Relaxed surfaces of MgNb2B5 (R-3m)

Miller indices refer to the conventional cell with roughly a = 3.1 Å, c = 57.9 Å. A slab's termination, or an adsorbate's site, needn't be the most stable one. Unless it was free, the lattice is the bulk crystal's, which may come from another functional.

A (0001) slab (10 B, 2 Mg and 4 Nb atoms), relaxed in r2SCAN:
16
Lattice="3.0898 0 0 -1.5449 2.6759 0 0 0 31.6747" pbc="T T F"
Mg 0 0 7.367
B 1.545 0.892 9.149
B 0 1.784 9.149
Nb 0 0 10.877
B 1.545 0.892 12.509
B 0 1.784 12.509
Nb 0 0 14.184
B 1.545 0.892 15.837
B 0 1.784 15.837
Nb 0 0 17.491
B 1.545 0.892 19.166
B 0 1.784 19.166
Nb 0 0 20.797
B 1.545 0.892 22.525
B 0 1.784 22.525
Mg 0 0 24.308

A (0001) slab with H added as an adsorbate (30 B, 1 H, 6 Mg and 12 Nb atoms), relaxed in r2SCAN with the first 39 atoms held:
49
Lattice="0 5.3518 0 -4.6348 2.6759 0 0 0 31.6747" pbc="T T F"
Mg 0 0 6.117
Mg -1.545 2.676 6.117
Mg -3.09 5.352 6.117
B -1.545 0.892 7.899
B -3.09 1.784 7.899
B 0 1.784 7.899
B -3.09 3.568 7.899
B 0 3.568 7.899
B -1.545 4.46 7.899
Nb 0 0 9.627
Nb -1.545 2.676 9.627
Nb -3.09 5.352 9.627
B -1.545 0.892 11.259
B -3.09 1.784 11.259
B 0 1.784 11.259
B -3.09 3.568 11.259
B 0 3.568 11.259
B -1.545 4.46 11.259
Nb 0 0 12.934
Nb -1.545 2.676 12.934
Nb -3.09 5.352 12.934
B -1.545 0.892 14.587
B -3.09 1.784 14.587
B 0 1.784 14.587
B -3.09 3.568 14.587
B 0 3.568 14.587
B -1.545 4.46 14.587
Nb 0 0 16.241
Nb -1.545 2.676 16.241
Nb -3.09 5.352 16.241
B -1.545 0.892 17.916
B -3.09 1.784 17.916
B 0 1.784 17.916
B -3.09 3.568 17.916
B 0 3.568 17.916
B -1.545 4.46 17.916
Nb 0 0 19.547
Nb -1.545 2.676 19.547
Nb -3.09 5.352 19.547
B -1.545 0.892 21.252
B -3.085 1.781 21.285
B -0.005 1.781 21.285
B -3.09 3.568 21.276
B 0 3.568 21.276
B -1.545 4.465 21.285
Mg -0.041 0.024 23.062
Mg -1.545 2.629 23.062
Mg -3.049 5.375 23.062
H -1.545 0.892 24.04

A (0001) slab with H added as an adsorbate (30 B, 1 H, 6 Mg and 12 Nb atoms), relaxed in r2SCAN with the first 39 atoms held:
49
Lattice="0 5.3518 0 -4.6348 2.6759 0 0 0 31.6747" pbc="T T F"
Mg 0 0 6.117
Mg -1.545 2.676 6.117
Mg -3.09 5.352 6.117
B -1.545 0.892 7.899
B -3.09 1.784 7.899
B 0 1.784 7.899
B -3.09 3.568 7.899
B 0 3.568 7.899
B -1.545 4.46 7.899
Nb 0 0 9.627
Nb -1.545 2.676 9.627
Nb -3.09 5.352 9.627
B -1.545 0.892 11.259
B -3.09 1.784 11.259
B 0 1.784 11.259
B -3.09 3.568 11.259
B 0 3.568 11.259
B -1.545 4.46 11.259
Nb 0 0 12.934
Nb -1.545 2.676 12.934
Nb -3.09 5.352 12.934
B -1.545 0.892 14.587
B -3.09 1.784 14.587
B 0 1.784 14.587
B -3.09 3.568 14.587
B 0 3.568 14.587
B -1.545 4.46 14.587
Nb 0 0 16.241
Nb -1.545 2.676 16.241
Nb -3.09 5.352 16.241
B -1.545 0.892 17.916
B -3.09 1.784 17.916
B 0 1.784 17.916
B -3.09 3.568 17.916
B 0 3.568 17.916
B -1.545 4.46 17.916
Nb 0 0 19.547
Nb -1.545 2.676 19.547
Nb -3.09 5.352 19.547
B -0.003 1.79 21.284
B -3.083 3.568 21.284
B -0.001 3.568 21.265
B -1.544 4.459 21.265
B -1.542 6.238 21.284
B -3.097 7.136 21.284
Mg -1.532 2.699 23.048
Mg -0.013 5.329 23.048
Mg -3.09 5.352 23.047
H -0.772 4.014 24.179

A (0001) slab with CH3 added as an adsorbate (30 B, 1 C, 3 H, 6 Mg and 12 Nb atoms), relaxed in r2SCAN with the first 39 atoms held:
52
Lattice="0 5.3518 0 -4.6348 2.6759 0 0 0 31.6747" pbc="T T F"
Mg 0 0 6.117
Mg -1.545 2.676 6.117
Mg -3.09 5.352 6.117
B -1.545 0.892 7.899
B -3.09 1.784 7.899
B 0 1.784 7.899
B -3.09 3.568 7.899
B 0 3.568 7.899
B -1.545 4.46 7.899
Nb 0 0 9.627
Nb -1.545 2.676 9.627
Nb -3.09 5.352 9.627
B -1.545 0.892 11.259
B -3.09 1.784 11.259
B 0 1.784 11.259
B -3.09 3.568 11.259
B 0 3.568 11.259
B -1.545 4.46 11.259
Nb 0 0 12.934
Nb -1.545 2.676 12.934
Nb -3.09 5.352 12.934
B -1.545 0.892 14.587
B -3.09 1.784 14.587
B 0 1.784 14.587
B -3.09 3.568 14.587
B 0 3.568 14.587
B -1.545 4.46 14.587
Nb 0 0 16.241
Nb -1.545 2.676 16.241
Nb -3.09 5.352 16.241
B -1.545 0.892 17.916
B -3.09 1.784 17.916
B 0 1.784 17.916
B -3.09 3.568 17.916
B 0 3.568 17.916
B -1.545 4.46 17.916
Nb 0 0 19.547
Nb -1.545 2.676 19.547
Nb -3.09 5.352 19.547
B -3.09 1.784 21.283
B 0 1.784 21.283
B -3.086 3.57 21.287
B -0.004 3.57 21.287
B -1.545 4.46 21.261
B -1.545 6.239 21.287
Mg -1.545 2.749 23.02
Mg -3.026 5.315 23.02
Mg -0.064 5.315 23.02
C -1.545 4.46 24.755
H -1.545 3.468 25.235
H -2.404 4.956 25.235
H -0.686 4.956 25.235

A (0001) slab with CH3 added as an adsorbate (30 B, 1 C, 3 H, 6 Mg and 12 Nb atoms), relaxed in r2SCAN with the first 39 atoms held:
52
Lattice="0 5.3518 0 -4.6348 2.6759 0 0 0 31.6747" pbc="T T F"
Mg 0 0 6.117
Mg -1.545 2.676 6.117
Mg -3.09 5.352 6.117
B -1.545 0.892 7.899
B -3.09 1.784 7.899
B 0 1.784 7.899
B -3.09 3.568 7.899
B 0 3.568 7.899
B -1.545 4.46 7.899
Nb 0 0 9.627
Nb -1.545 2.676 9.627
Nb -3.09 5.352 9.627
B -1.545 0.892 11.259
B -3.09 1.784 11.259
B 0 1.784 11.259
B -3.09 3.568 11.259
B 0 3.568 11.259
B -1.545 4.46 11.259
Nb 0 0 12.934
Nb -1.545 2.676 12.934
Nb -3.09 5.352 12.934
B -1.545 0.892 14.587
B -3.09 1.784 14.587
B 0 1.784 14.587
B -3.09 3.568 14.587
B 0 3.568 14.587
B -1.545 4.46 14.587
Nb 0 0 16.241
Nb -1.545 2.676 16.241
Nb -3.09 5.352 16.241
B -1.545 0.892 17.916
B -3.09 1.784 17.916
B 0 1.784 17.916
B -3.09 3.568 17.916
B 0 3.568 17.916
B -1.545 4.46 17.916
Nb 0 0 19.547
Nb -1.545 2.676 19.547
Nb -3.09 5.352 19.547
B -0.006 1.787 21.294
B -3.085 3.564 21.294
B -0.004 3.568 21.271
B -1.543 4.457 21.271
B -1.538 6.239 21.281
B -3.097 7.139 21.281
Mg -1.517 2.724 23.043
Mg -0.045 5.274 23.041
Mg -3.083 5.364 22.959
C -0.788 3.986 24.835
H -0.275 3.127 25.292
H -1.789 4.002 25.292
H -0.29 4.849 25.305

A (0001) slab with CH3 added as an adsorbate (30 B, 1 C, 3 H, 6 Mg and 12 Nb atoms), relaxed in r2SCAN with the first 39 atoms held:
52
Lattice="0 5.3518 0 -4.6348 2.6759 0 0 0 31.6747" pbc="T T F"
Mg 0 0 6.117
Mg -1.545 2.676 6.117
Mg -3.09 5.352 6.117
B -1.545 0.892 7.899
B -3.09 1.784 7.899
B 0 1.784 7.899
B -3.09 3.568 7.899
B 0 3.568 7.899
B -1.545 4.46 7.899
Nb 0 0 9.627
Nb -1.545 2.676 9.627
Nb -3.09 5.352 9.627
B -1.545 0.892 11.259
B -3.09 1.784 11.259
B 0 1.784 11.259
B -3.09 3.568 11.259
B 0 3.568 11.259
B -1.545 4.46 11.259
Nb 0 0 12.934
Nb -1.545 2.676 12.934
Nb -3.09 5.352 12.934
B -1.545 0.892 14.587
B -3.09 1.784 14.587
B 0 1.784 14.587
B -3.09 3.568 14.587
B 0 3.568 14.587
B -1.545 4.46 14.587
Nb 0 0 16.241
Nb -1.545 2.676 16.241
Nb -3.09 5.352 16.241
B -1.545 0.892 17.916
B -3.09 1.784 17.916
B 0 1.784 17.916
B -3.09 3.568 17.916
B 0 3.568 17.916
B -1.545 4.46 17.916
Nb 0 0 19.547
Nb -1.545 2.676 19.547
Nb -3.09 5.352 19.547
B -1.537 0.888 21.282
B -3.098 1.789 21.285
B 0 1.775 21.285
B -3.097 3.563 21.282
B 0 3.577 21.282
B -1.537 4.464 21.285
Mg 0 0 23.003
Mg -1.545 2.676 22.967
Mg -3.09 5.352 22.967
C 0 0 25.159
H -0.881 0.509 25.562
H -3.753 3.185 25.562
H 0 4.334 25.562
